Relaxed structures from a DFT study of the reaction O-H* + HfCp(NMe2)3 → O-Hf(C5H5)(NMe2)2* + HNMe2 (first ligand exchange) on hydroxylated monoclinic ZrO2(001), with 7.5 bridging OH per nm²

They can include metastable forms, forms that only their symmetry keeps from distorting, and reference structures, such as a clean host or a free molecule. Many lattices were held, and may come from another functional. Learned potentials proposed many of the starting structures, and made any amorphous part.

A slab (11 C, 39 H, 1 Hf, 3 N, 72 O and 32 Zr atoms), relaxed in r2SCAN+rVV10 with the first 36 atoms held:
158
Lattice="10.2553 0 0 0 10.4642 0 0 0 30" pbc="T T F"
H 3.344 1.965 6.001
H 8.471 1.965 6.001
H 3.344 7.197 6
H 8.47 7.197 6.002
O 3.894 1.322 6.456
O 9.021 1.323 6.457
O 3.894 6.554 6.456
O 9.021 6.554 6.456
H 0.603 0.282 6.557
H 5.73 0.278 6.562
H 0.602 5.511 6.561
H 5.73 5.51 6.561
O 4.349 3.903 6.783
O 9.478 3.904 6.783
O 4.349 9.136 6.783
O 9.477 9.136 6.783
O 1.222 0.825 7.076
O 6.349 0.824 7.078
O 1.222 6.057 7.077
O 6.349 6.056 7.077
Zr 3.026 5.014 7.702
Zr 8.153 5.014 7.702
Zr 3.026 10.246 7.702
Zr 8.154 10.246 7.702
Zr 5.121 2.435 7.93
Zr 10.249 2.435 7.93
Zr 5.122 7.667 7.93
Zr 10.249 7.667 7.93
O 1.74 3.493 8.247
O 6.868 3.492 8.246
O 1.74 8.725 8.247
O 6.868 8.724 8.246
O 3.649 1.244 9.036
O 8.777 1.244 9.037
O 3.649 6.476 9.036
O 8.777 6.476 9.036
O 4.072 3.926 9.335
O 9.199 3.925 9.336
O 4.071 9.156 9.339
O 9.199 9.157 9.339
O 0.862 1.64 9.847
O 5.988 1.642 9.849
O 0.861 6.873 9.847
O 5.988 6.875 9.848
Zr 2.503 2.797 10.239
Zr 7.63 2.798 10.241
Zr 2.502 8.029 10.243
Zr 7.63 8.029 10.242
Zr 4.767 0.218 10.677
Zr 9.895 0.22 10.676
Zr 4.764 5.452 10.676
Zr 9.891 5.452 10.676
O 1.319 4.282 10.994
O 6.451 4.29 10.989
O 1.324 9.517 10.995
O 6.451 9.514 10.996
O 3.194 1.332 11.63
O 8.322 1.333 11.63
O 3.192 6.566 11.632
O 8.32 6.566 11.631
O 3.667 3.873 11.912
O 8.796 3.874 11.918
O 3.67 9.105 11.927
O 8.799 9.105 11.926
O 0.407 0.916 12.575
O 5.533 0.911 12.572
O 0.403 6.149 12.573
O 5.531 6.149 12.578
Zr 2.104 4.992 12.874
Zr 7.233 4.992 12.876
Zr 2.105 10.222 12.881
Zr 7.236 10.225 12.881
Zr 4.355 2.419 13.305
Zr 9.486 2.422 13.315
Zr 4.36 7.657 13.321
Zr 9.487 7.655 13.317
O 0.892 3.548 13.689
O 6.026 3.531 13.665
O 0.906 8.762 13.681
O 6.026 8.777 13.693
O 2.778 1.298 14.226
O 7.905 1.295 14.226
O 2.78 6.525 14.233
O 7.907 6.53 14.229
O 3.229 3.983 14.482
O 8.352 3.982 14.497
O 3.23 9.22 14.515
O 8.359 9.216 14.513
O 5.068 1.775 15.332
O 10.194 1.779 15.334
O 5.075 7.021 15.348
O 10.219 6.991 15.345
Zr 1.741 2.768 15.61
Zr 6.847 2.778 15.602
Zr 1.74 8.004 15.619
Zr 6.857 8.017 15.62
Zr 3.81 0.223 15.875
Zr 8.943 0.222 15.875
Zr 3.826 5.428 15.851
Zr 8.943 5.442 15.856
O 5.709 4.491 16.348
O 0.516 4.426 16.432
O 0.537 9.659 16.383
O 5.654 9.671 16.429
O 2.372 1.234 16.771
O 7.549 1.29 16.778
H 1.166 5.055 16.81
H 6.329 5.136 16.755
O 2.483 6.526 16.806
O 7.585 6.522 16.792
H 1.16 10.321 16.763
H 6.279 10.292 16.862
O 3.029 3.825 16.989
O 8.122 3.858 17.081
O 2.998 9.1 17.097
O 8.112 9.108 17.095
H 8.71 3.168 17.407
H 3.589 8.438 17.47
H 8.672 8.457 17.528
H 3.161 3.517 17.928
H 10.042 1.349 17.974
H 4.948 1.912 18.292
H 5.329 4.185 18.735
H 9.892 4.439 18.907
H 1.639 10.151 18.927
H 1.98 5.724 19.012
C 9.81 1.41 19.059
H 3.701 1.003 19.17
H 9.225 2.319 19.212
H 9.159 0.555 19.295
C 4.413 1.829 19.256
N 3.734 3.08 19.579
C 4.707 4.164 19.641
H 4.21 5.132 19.739
N 0.763 1.408 19.841
C 0.211 4.628 19.803
C 1.314 0.055 19.91
C 1.447 5.309 19.861
H 5.167 1.564 20.015
H 0.559 9.818 20.301
H 5.396 4.05 20.494
H 2.175 0.022 20.584
Hf 1.92 2.913 20.608
C 10.112 4.239 21.12
C 1.86 5.341 21.215
H 9.226 3.686 21.402
H 2.773 5.782 21.595
C 0.875 4.685 21.997
N 2.577 1.991 22.305
H 4.498 2.839 22.257
H 0.75 1.032 22.693
C 3.843 2.286 22.937
H 0.905 4.538 23.068
C 1.697 1.259 23.191
H 4.37 1.364 23.231
H 2.149 0.304 23.503
H 3.719 2.891 23.852
H 1.471 1.825 24.111

A slab (9 C, 32 H, 1 Hf, 2 N, 72 O and 32 Zr atoms), relaxed in r2SCAN+rVV10 with the first 36 atoms held:
148
Lattice="10.2553 0 0 0 10.4642 0 0 0 30" pbc="T T F"
H 3.344 1.965 6.001
H 8.471 1.965 6.001
H 3.344 7.197 6
H 8.47 7.197 6.002
O 3.894 1.322 6.456
O 9.021 1.323 6.457
O 3.893 6.554 6.456
O 9.021 6.554 6.457
H 0.603 0.282 6.557
H 5.73 0.278 6.562
H 0.602 5.511 6.561
H 5.73 5.51 6.561
O 4.349 3.903 6.783
O 9.478 3.904 6.783
O 4.349 9.136 6.783
O 9.477 9.136 6.783
O 1.222 0.825 7.076
O 6.349 0.824 7.077
O 1.222 6.057 7.077
O 6.349 6.056 7.077
Zr 3.026 5.014 7.702
Zr 8.153 5.014 7.702
Zr 3.026 10.246 7.702
Zr 8.154 10.246 7.702
Zr 5.121 2.435 7.93
Zr 10.249 2.435 7.93
Zr 5.122 7.667 7.93
Zr 10.249 7.667 7.93
O 1.74 3.493 8.247
O 6.868 3.492 8.246
O 1.74 8.725 8.247
O 6.868 8.724 8.246
O 3.649 1.244 9.036
O 8.777 1.244 9.037
O 3.649 6.476 9.036
O 8.777 6.476 9.037
O 4.072 3.925 9.335
O 9.199 3.925 9.334
O 4.067 9.157 9.345
O 9.202 9.156 9.336
O 0.865 1.641 9.845
O 5.985 1.639 9.848
O 0.858 6.878 9.843
O 5.99 6.872 9.843
Zr 2.504 2.8 10.242
Zr 7.627 2.796 10.235
Zr 2.494 8.036 10.247
Zr 7.63 8.03 10.238
Zr 4.757 0.219 10.68
Zr 9.905 0.217 10.676
Zr 4.763 5.456 10.671
Zr 9.886 5.455 10.67
O 1.325 4.296 10.974
O 6.443 4.287 10.985
O 1.329 9.519 11.009
O 6.441 9.513 10.987
O 3.186 1.332 11.65
O 8.326 1.332 11.621
O 3.187 6.569 11.631
O 8.313 6.567 11.63
O 3.667 3.863 11.913
O 8.784 3.879 11.908
O 3.663 9.109 11.948
O 8.795 9.106 11.914
O 0.416 0.923 12.567
O 5.528 0.915 12.568
O 5.518 6.15 12.574
O 0.408 6.165 12.556
Zr 2.112 5.014 12.849
Zr 7.211 4.985 12.871
Zr 2.121 10.236 12.917
Zr 7.219 10.21 12.867
Zr 4.348 2.404 13.325
Zr 9.465 2.411 13.284
Zr 4.343 7.655 13.342
Zr 9.48 7.653 13.31
O 0.88 3.569 13.641
O 6.013 3.524 13.672
O 0.899 8.783 13.688
O 6.009 8.767 13.684
O 7.889 1.281 14.194
O 2.756 6.532 14.238
O 7.886 6.518 14.219
O 2.775 1.315 14.288
O 3.225 4.001 14.473
O 8.344 3.972 14.496
O 8.338 9.193 14.484
O 3.245 9.253 14.573
O 10.213 1.769 15.256
O 5.058 6.976 15.342
O 10.186 7.017 15.321
O 5.09 1.743 15.362
Zr 1.689 2.842 15.518
Zr 6.866 2.776 15.6
Zr 1.724 8.015 15.604
Zr 6.835 7.999 15.601
Zr 8.96 0.208 15.808
Zr 8.907 5.468 15.849
Zr 3.78 5.413 15.886
Zr 3.827 0.259 16.035
O 5.645 4.417 16.358
O 0.478 4.47 16.37
O 5.623 9.596 16.418
O 0.509 9.678 16.407
O 2.304 1.35 16.843
O 7.742 1.383 16.752
H 1.124 5.096 16.766
O 2.408 6.512 16.791
O 7.6 6.581 16.804
H 1.121 10.302 16.846
H 6.228 4.958 16.921
O 2.909 3.803 17.028
H 6.208 10.057 17.042
O 8.05 3.937 17.099
O 2.895 9.085 17.112
O 8.062 9.16 17.072
H 8.587 8.504 17.54
H 8.565 3.276 17.571
H 3.431 8.434 17.574
H 10.056 2.013 17.981
H 5.979 2.303 18.323
H 3.992 5.647 18.41
H 6.501 0.622 18.536
N 4.383 0.919 18.558
Hf 2.909 2.539 18.594
C 5.752 1.366 18.834
C 0.388 2.104 18.887
H 5.645 5.33 19.042
H 4.874 9.387 19.107
H 0.394 4.304 19.256
C 4.564 5.244 19.253
H 3.165 9.816 19.327
H 0.984 10.463 19.28
C 4.182 10.195 19.397
C 1.018 1.042 19.566
C 0.706 3.311 19.552
N 4.153 3.897 19.561
H 5.903 1.535 19.909
H 4.353 5.926 20.095
H 4.399 10.425 20.453
C 1.717 1.588 20.669
C 1.517 2.987 20.666
C 4.639 3.549 20.881
H 5.739 3.594 20.939
H 4.346 2.531 21.165
H 2.299 1.029 21.39
H 1.929 3.693 21.372
H 4.247 4.232 21.656

A slab (9 C, 32 H, 1 Hf, 2 N, 72 O and 32 Zr atoms), relaxed in r2SCAN+rVV10 with the first 36 atoms held:
148
Lattice="10.2553 0 0 0 10.4642 0 0 0 30" pbc="T T F"
H 3.344 1.965 6.001
H 8.471 1.965 6.001
H 3.344 7.197 6
H 8.47 7.197 6.002
O 3.894 1.322 6.456
O 9.021 1.323 6.457
O 3.893 6.554 6.456
O 9.021 6.554 6.457
H 0.603 0.282 6.557
H 5.73 0.278 6.562
H 0.602 5.511 6.561
H 5.73 5.51 6.561
O 4.349 3.903 6.783
O 9.478 3.904 6.783
O 4.349 9.136 6.783
O 9.477 9.136 6.783
O 1.222 0.825 7.076
O 6.349 0.824 7.077
O 1.222 6.057 7.077
O 6.349 6.056 7.077
Zr 3.026 5.014 7.702
Zr 8.153 5.014 7.702
Zr 3.026 10.246 7.702
Zr 8.154 10.246 7.702
Zr 5.121 2.435 7.93
Zr 10.249 2.435 7.93
Zr 5.122 7.667 7.93
Zr 10.249 7.667 7.93
O 1.74 3.493 8.247
O 6.868 3.492 8.246
O 1.74 8.725 8.247
O 6.868 8.724 8.246
O 3.649 1.244 9.036
O 8.777 1.244 9.037
O 3.649 6.476 9.036
O 8.777 6.476 9.037
O 4.068 3.925 9.345
O 9.199 3.923 9.34
O 4.068 9.157 9.338
O 9.201 9.156 9.337
O 0.867 1.631 9.836
O 5.988 1.647 9.846
O 0.87 6.857 9.831
O 5.985 6.877 9.852
Zr 2.5 2.795 10.243
Zr 7.627 2.802 10.245
Zr 2.497 8.031 10.239
Zr 7.63 8.031 10.241
Zr 4.765 0.224 10.673
Zr 9.891 0.223 10.674
Zr 4.767 5.453 10.682
Zr 9.892 5.454 10.672
O 1.306 4.26 11.021
O 6.452 4.293 10.993
O 1.309 9.505 11.003
O 6.45 9.521 10.985
O 3.195 1.339 11.624
O 8.321 1.336 11.629
O 3.192 6.573 11.636
O 8.324 6.564 11.624
O 3.658 3.879 11.941
O 8.795 3.879 11.931
O 3.665 9.117 11.919
O 8.793 9.11 11.92
O 0.43 6.179 12.541
O 0.418 0.949 12.559
O 5.529 0.914 12.571
O 5.524 6.141 12.587
Zr 2.097 4.994 12.885
Zr 7.234 4.994 12.894
Zr 2.102 10.231 12.884
Zr 7.227 10.22 12.875
Zr 4.346 2.411 13.323
Zr 9.482 2.424 13.316
Zr 9.483 7.645 13.308
Zr 4.353 7.67 13.301
O 6.031 3.526 13.672
O 0.879 8.802 13.715
O 6.032 8.757 13.664
O 0.853 3.609 13.752
O 2.779 1.28 14.21
O 7.909 1.291 14.218
O 2.773 6.533 14.243
O 7.926 6.528 14.213
O 3.212 3.974 14.541
O 8.364 3.982 14.526
O 3.218 9.202 14.507
O 8.352 9.208 14.507
O 5.084 1.756 15.334
O 10.194 1.761 15.324
O 5.067 7.016 15.318
O 10.24 6.968 15.284
Zr 6.867 2.762 15.603
Zr 1.716 8.016 15.603
Zr 6.877 7.966 15.599
Zr 1.62 2.882 15.692
Zr 3.861 5.458 15.813
Zr 3.78 0.249 15.855
Zr 8.948 0.204 15.852
Zr 9.028 5.388 15.918
O 5.663 4.431 16.329
O 5.611 9.635 16.401
O 0.549 9.68 16.408
O 0.528 4.424 16.586
H 6.294 5.071 16.739
O 7.527 6.432 16.735
O 7.591 1.267 16.784
O 2.452 1.376 16.774
O 2.446 6.48 16.839
H 6.253 10.261 16.794
H 1.155 10.281 16.885
O 8.125 9.047 17.004
O 8.067 3.821 17.095
O 2.995 3.982 17.149
O 2.957 9.112 17.084
H 8.621 3.154 17.516
H 3.582 8.511 17.505
H 9.646 7.459 17.576
H 3.53 3.357 17.651
H 8.155 8.815 17.936
H 4.591 6.454 17.966
Hf 1.603 5.179 18.457
C 10.012 7.009 18.488
H 10.216 1.758 18.763
H 8.59 5.329 18.861
H 5.516 5.316 18.971
C 4.678 6.034 18.98
H 1.459 8.352 18.999
H 2.394 1.445 19.17
C 9.457 5.895 19.172
N 1.337 3.282 19.315
H 9.483 3.283 19.313
C 0.821 7.519 19.265
N 3.439 5.471 19.45
C 0.071 2.607 19.472
H 3.381 2.858 19.615
H 5.007 6.889 19.603
C 2.399 2.388 19.736
C 10.192 5.721 20.366
C 0.919 6.731 20.428
H 10.208 2.172 20.48
H 2.301 2.132 20.805
C 3.578 5.184 20.863
H 4.429 4.508 21.058
H 10.029 4.949 21.104
H 1.641 6.865 21.219
H 2.683 4.697 21.257
H 3.763 6.097 21.459

A slab (9 C, 32 H, 1 Hf, 2 N, 72 O and 32 Zr atoms), relaxed in r2SCAN+rVV10 with the first 36 atoms held:
148
Lattice="10.2553 0 0 0 10.4642 0 0 0 30" pbc="T T F"
H 3.344 1.965 6.001
H 8.471 1.965 6.001
H 3.344 7.197 6
H 8.47 7.197 6.002
O 3.894 1.322 6.456
O 9.021 1.323 6.457
O 3.893 6.554 6.456
O 9.021 6.554 6.457
H 0.603 0.282 6.557
H 5.73 0.278 6.562
H 0.602 5.511 6.561
H 5.73 5.51 6.561
O 4.349 3.903 6.783
O 9.478 3.904 6.783
O 4.349 9.136 6.783
O 9.477 9.136 6.783
O 1.222 0.825 7.076
O 6.349 0.824 7.077
O 1.222 6.057 7.077
O 6.349 6.056 7.077
Zr 3.026 5.014 7.702
Zr 8.153 5.014 7.702
Zr 3.026 10.246 7.702
Zr 8.154 10.246 7.702
Zr 5.121 2.435 7.93
Zr 10.249 2.435 7.93
Zr 5.122 7.667 7.93
Zr 10.249 7.667 7.93
O 1.74 3.493 8.247
O 6.868 3.492 8.246
O 1.74 8.725 8.247
O 6.868 8.724 8.246
O 3.649 1.244 9.036
O 8.777 1.244 9.037
O 3.649 6.476 9.036
O 8.777 6.476 9.037
O 4.073 3.926 9.341
O 9.196 3.924 9.347
O 4.07 9.156 9.334
O 9.2 9.155 9.335
O 0.866 1.634 9.836
O 5.986 1.648 9.845
O 0.863 6.862 9.841
O 5.986 6.878 9.855
Zr 2.502 2.795 10.238
Zr 2.499 8.026 10.235
Zr 7.632 8.03 10.241
Zr 7.619 2.809 10.252
Zr 4.762 0.222 10.669
Zr 9.887 0.225 10.67
Zr 4.777 5.449 10.688
Zr 9.887 5.454 10.68
O 1.31 4.272 11.004
O 6.46 4.298 11.009
O 1.305 9.503 10.997
O 6.448 9.518 10.986
O 3.192 1.334 11.619
O 8.317 1.34 11.628
O 3.195 6.569 11.63
O 8.319 6.563 11.636
O 3.663 3.875 11.923
O 3.657 9.114 11.908
O 8.79 9.097 11.918
O 8.795 3.888 11.953
O 0.403 0.935 12.553
O 5.534 0.92 12.559
O 5.522 6.139 12.604
O 0.411 6.16 12.567
Zr 2.093 4.988 12.869
Zr 7.255 5.012 12.939
Zr 2.079 10.219 12.871
Zr 7.231 10.224 12.868
Zr 4.359 2.414 13.303
Zr 9.476 2.431 13.321
Zr 9.45 7.629 13.326
Zr 4.349 7.675 13.292
O 6.047 3.532 13.671
O 0.891 3.556 13.706
O 0.866 8.769 13.715
O 6.004 8.789 13.675
O 2.788 1.275 14.194
O 7.899 1.305 14.218
O 2.763 6.533 14.222
O 7.882 6.567 14.233
O 3.23 3.972 14.507
O 3.2 9.198 14.481
O 8.346 9.223 14.487
O 8.394 4.013 14.605
O 10.236 1.7 15.271
O 5.075 1.772 15.317
O 5.025 7.048 15.348
O 10.198 6.968 15.368
Zr 1.68 2.776 15.61
Zr 6.864 2.789 15.589
Zr 1.702 7.987 15.584
Zr 6.868 7.985 15.6
Zr 3.819 0.21 15.819
Zr 8.924 0.219 15.847
Zr 3.839 5.459 15.786
Zr 9.071 5.41 16.154
O 5.637 4.476 16.338
O 0.529 9.645 16.404
O 5.62 9.653 16.422
O 0.611 4.268 16.547
H 6.289 5.124 16.702
O 2.507 1.306 16.772
O 7.556 1.282 16.771
O 2.351 6.38 16.798
O 7.489 6.497 16.788
H 1.154 10.258 16.84
H 6.254 10.259 16.857
O 2.969 9.041 17.05
O 8.068 9.122 17.031
O 7.982 3.823 17.122
O 3.098 3.892 17.117
H 3.659 8.46 17.388
H 3.659 3.199 17.482
H 8.633 8.504 17.504
H 9.789 2.623 17.721
H 8.134 3.261 17.883
H 0.046 7.899 17.993
H 0.327 1.144 18.286
Hf 1.593 4.884 18.361
N 9.847 5.869 18.452
C 0.004 2.159 18.584
H 4.514 6.278 18.62
C 9.778 7.298 18.743
H 8.722 7.599 18.814
N 1.126 2.943 19.061
H 7.921 5.499 19.269
C 3.709 6.028 19.303
H 2.417 7.841 19.255
H 2.14 1.134 19.407
H 9.497 2.002 19.37
H 9.074 4.155 19.466
C 8.972 5.239 19.46
C 2.626 6.86 19.66
H 10.215 7.558 19.715
C 1.87 2.057 19.944
H 4.274 3.979 19.95
C 3.586 4.812 20.011
H 2.794 2.497 20.312
H 9.228 5.588 20.471
C 1.843 6.157 20.601
H 1.269 1.756 20.82
C 2.433 4.899 20.822
H 0.951 6.518 21.092
H 2.05 4.138 21.484

A slab (9 C, 32 H, 1 Hf, 2 N, 72 O and 32 Zr atoms), relaxed in r2SCAN+rVV10 with the first 36 atoms held:
148
Lattice="10.2553 0 0 0 10.4642 0 0 0 30" pbc="T T F"
H 3.344 1.965 6.001
H 8.471 1.965 6.001
H 3.344 7.197 6
H 8.47 7.197 6.002
O 3.894 1.322 6.456
O 9.021 1.323 6.457
O 3.894 6.554 6.456
O 9.021 6.554 6.456
H 0.603 0.282 6.557
H 5.73 0.278 6.562
H 0.602 5.511 6.561
H 5.73 5.51 6.561
O 4.349 3.903 6.783
O 9.478 3.904 6.783
O 4.349 9.136 6.783
O 9.477 9.136 6.783
O 1.222 0.825 7.076
O 6.349 0.824 7.078
O 1.222 6.057 7.077
O 6.349 6.056 7.077
Zr 3.026 5.014 7.702
Zr 8.153 5.014 7.702
Zr 3.026 10.246 7.702
Zr 8.154 10.246 7.702
Zr 5.121 2.435 7.93
Zr 10.249 2.435 7.93
Zr 5.122 7.667 7.93
Zr 10.249 7.667 7.93
O 1.74 3.493 8.247
O 6.868 3.492 8.246
O 1.74 8.725 8.247
O 6.868 8.724 8.246
O 3.649 1.244 9.036
O 8.777 1.244 9.037
O 3.649 6.476 9.036
O 8.777 6.476 9.036
O 4.074 3.926 9.341
O 9.195 3.924 9.346
O 4.071 9.157 9.333
O 9.198 9.155 9.336
O 0.864 1.638 9.84
O 5.987 1.646 9.845
O 0.861 6.867 9.843
O 5.987 6.876 9.855
Zr 2.503 2.796 10.238
Zr 2.5 8.026 10.234
Zr 7.632 8.03 10.243
Zr 7.62 2.808 10.25
Zr 4.763 0.222 10.669
Zr 9.888 0.225 10.671
Zr 4.778 5.448 10.688
Zr 9.888 5.454 10.679
O 1.315 4.278 10.996
O 6.458 4.293 11.013
O 1.311 9.51 10.988
O 6.449 9.517 10.988
O 3.194 1.334 11.62
O 8.316 1.341 11.628
O 3.198 6.569 11.629
O 8.318 6.564 11.639
O 3.666 3.874 11.924
O 8.794 3.891 11.95
O 3.662 9.113 11.907
O 8.789 9.1 11.922
O 0.399 0.925 12.558
O 5.536 0.918 12.561
O 5.526 6.139 12.605
O 0.409 6.151 12.566
Zr 2.095 4.987 12.868
Zr 7.254 5.006 12.938
Zr 2.081 10.217 12.869
Zr 7.232 10.22 12.871
Zr 4.354 2.41 13.307
Zr 9.476 2.433 13.316
Zr 9.457 7.628 13.323
Zr 4.348 7.672 13.292
O 0.899 3.545 13.687
O 6.044 3.532 13.681
O 0.88 8.755 13.689
O 6.016 8.781 13.678
O 2.781 1.274 14.194
O 7.898 1.298 14.216
O 2.766 6.53 14.219
O 7.895 6.551 14.248
O 3.228 3.969 14.509
O 3.203 9.195 14.48
O 8.364 9.21 14.507
O 8.4 3.994 14.6
O 10.214 1.727 15.272
O 5.07 1.765 15.317
O 5.022 7.048 15.346
O 10.198 6.985 15.352
Zr 1.667 2.786 15.611
Zr 6.859 2.78 15.592
Zr 1.701 7.991 15.581
Zr 6.86 7.981 15.605
Zr 3.801 0.208 15.825
Zr 8.933 0.223 15.836
Zr 3.835 5.454 15.789
Zr 9.05 5.434 16.114
O 0.561 9.68 16.343
O 5.625 4.468 16.364
O 5.607 9.666 16.436
O 0.6 4.296 16.501
H 6.286 5.173 16.62
H 6.254 10.372 16.677
O 7.502 1.228 16.756
O 2.494 1.315 16.773
O 2.35 6.386 16.793
O 7.412 6.453 16.773
H 1.17 10.293 16.802
O 8.099 9.094 17.003
O 8.016 3.809 17.079
O 3.079 3.898 17.12
O 2.965 9.043 17.054
H 3.641 8.454 17.406
H 3.622 3.193 17.491
H 9.569 2.699 17.851
H 10.246 7.888 17.908
H 7.728 9.292 17.868
H 7.668 3.875 17.972
H 0.226 1.197 18.162
Hf 1.541 4.888 18.333
N 9.793 5.862 18.409
C 10.174 2.176 18.586
H 4.442 6.329 18.647
H 8.667 7.612 18.626
C 9.714 7.304 18.66
N 1.076 2.941 19.006
H 2.089 1.121 19.285
H 7.873 5.541 19.252
C 3.637 6.056 19.321
H 2.305 7.839 19.274
H 9.526 1.925 19.446
H 9.01 4.163 19.438
C 8.923 5.25 19.425
H 10.112 7.572 19.647
C 2.531 6.859 19.672
C 1.863 2.045 19.839
H 4.238 4.012 19.95
C 3.532 4.829 20.013
H 2.812 2.476 20.149
H 9.184 5.602 20.434
C 1.748 6.126 20.592
H 1.312 1.751 20.75
C 2.365 4.878 20.806
H 0.841 6.465 21.069
H 1.99 4.096 21.448

A slab (9 C, 32 H, 1 Hf, 2 N, 72 O and 32 Zr atoms), relaxed in r2SCAN+rVV10 with the first 36 atoms held:
148
Lattice="10.2553 0 0 0 10.4642 0 0 0 30" pbc="T T F"
H 3.344 1.965 6.001
H 8.471 1.965 6.001
H 3.344 7.197 6
H 8.47 7.197 6.002
O 3.894 1.322 6.456
O 9.021 1.323 6.457
O 3.894 6.554 6.456
O 9.021 6.554 6.456
H 0.603 0.282 6.557
H 5.73 0.278 6.562
H 0.602 5.511 6.561
H 5.73 5.51 6.561
O 4.349 3.903 6.783
O 9.478 3.904 6.783
O 4.349 9.136 6.783
O 9.477 9.136 6.783
O 1.222 0.825 7.076
O 6.349 0.824 7.078
O 1.222 6.057 7.077
O 6.349 6.056 7.077
Zr 3.026 5.014 7.702
Zr 8.153 5.014 7.702
Zr 3.026 10.246 7.702
Zr 8.154 10.246 7.702
Zr 5.121 2.435 7.93
Zr 10.249 2.435 7.93
Zr 5.122 7.667 7.93
Zr 10.249 7.667 7.93
O 1.74 3.493 8.247
O 6.868 3.492 8.246
O 1.74 8.725 8.247
O 6.868 8.724 8.246
O 3.649 1.244 9.036
O 8.777 1.244 9.037
O 3.649 6.476 9.036
O 8.777 6.476 9.036
O 4.069 3.926 9.345
O 9.202 3.923 9.339
O 4.071 9.157 9.333
O 9.2 9.156 9.334
O 0.86 1.639 9.841
O 0.867 6.863 9.842
O 5.987 1.646 9.852
O 5.984 6.878 9.857
Zr 2.496 2.799 10.244
Zr 7.627 2.804 10.242
Zr 2.502 8.029 10.237
Zr 7.632 8.027 10.237
Zr 4.761 0.222 10.671
Zr 9.886 0.222 10.67
Zr 9.903 5.447 10.68
Zr 4.767 5.451 10.683
O 1.317 4.265 11.029
O 6.454 4.299 10.986
O 1.317 9.519 10.98
O 6.443 9.514 10.985
O 3.19 1.337 11.62
O 8.314 1.335 11.628
O 3.189 6.564 11.641
O 8.324 6.56 11.628
O 3.665 3.881 11.939
O 8.793 3.875 11.925
O 3.666 9.098 11.902
O 8.786 9.104 11.909
O 0.409 0.939 12.56
O 5.508 0.896 12.583
O 5.519 6.132 12.596
O 0.421 6.155 12.56
Zr 2.126 5.013 12.908
Zr 7.228 4.988 12.893
Zr 2.1 10.229 12.858
Zr 7.21 10.206 12.868
Zr 4.346 2.431 13.323
Zr 9.468 2.416 13.302
Zr 9.461 7.628 13.296
Zr 4.351 7.661 13.312
O 6.054 3.492 13.645
O 0.856 3.607 13.743
O 6.025 8.747 13.683
O 0.885 8.764 13.655
O 2.758 1.308 14.199
O 7.9 1.273 14.209
O 7.896 6.508 14.224
O 2.794 6.56 14.263
O 3.234 4.02 14.547
O 8.371 3.963 14.518
O 3.217 9.225 14.453
O 8.346 9.19 14.489
O 5.069 1.774 15.34
O 10.171 1.772 15.311
O 10.203 6.974 15.275
O 5.063 7.037 15.402
Zr 1.696 8.001 15.547
Zr 6.875 2.747 15.588
Zr 1.636 2.837 15.602
Zr 6.892 7.964 15.619
Zr 3.797 0.22 15.813
Zr 8.934 0.19 15.834
Zr 9.036 5.364 15.909
Zr 3.876 5.484 15.979
O 5.715 4.429 16.272
O 0.562 9.732 16.287
O 5.641 9.65 16.39
O 2.421 1.276 16.738
O 0.521 4.392 16.673
H 1.191 10.385 16.674
O 7.6 1.277 16.782
H 6.306 4.976 16.826
O 2.239 6.407 16.777
O 7.67 6.493 16.789
H 6.26 10.249 16.852
O 2.976 3.756 17.043
O 2.98 9.057 16.993
O 8.064 3.829 17.106
O 8.103 9.091 17.062
H 3.509 3.062 17.442
H 3.665 8.487 17.359
H 8.63 3.15 17.488
H 0.059 7.496 17.631
H 8.586 8.45 17.593
H 0.922 1.906 18.408
Hf 1.74 5.047 18.389
N 4.004 5.593 18.451
H 4.976 3.702 18.647
H 5.19 7.365 18.648
C 0.319 7.805 18.65
H 0.858 8.762 18.587
H 3.406 7.585 18.821
H 6.02 5.09 18.915
C 4.248 6.923 19.021
C 4.998 4.709 19.067
C 1.074 2.662 19.165
H 9.619 8.005 19.174
N 1.065 6.783 19.332
H 9.305 3.564 19.466
H 3.25 2.459 19.567
C 0.102 3.525 19.718
C 2.314 2.964 19.76
H 4.344 6.876 20.117
H 4.846 4.626 20.154
H 1.808 8.245 20.649
C 2.108 4.01 20.697
C 0.735 4.33 20.683
C 1.319 7.257 20.677
H 1.978 6.589 21.232
H 2.864 4.449 21.333
H 0.248 5.085 21.278
H 0.389 7.386 21.258
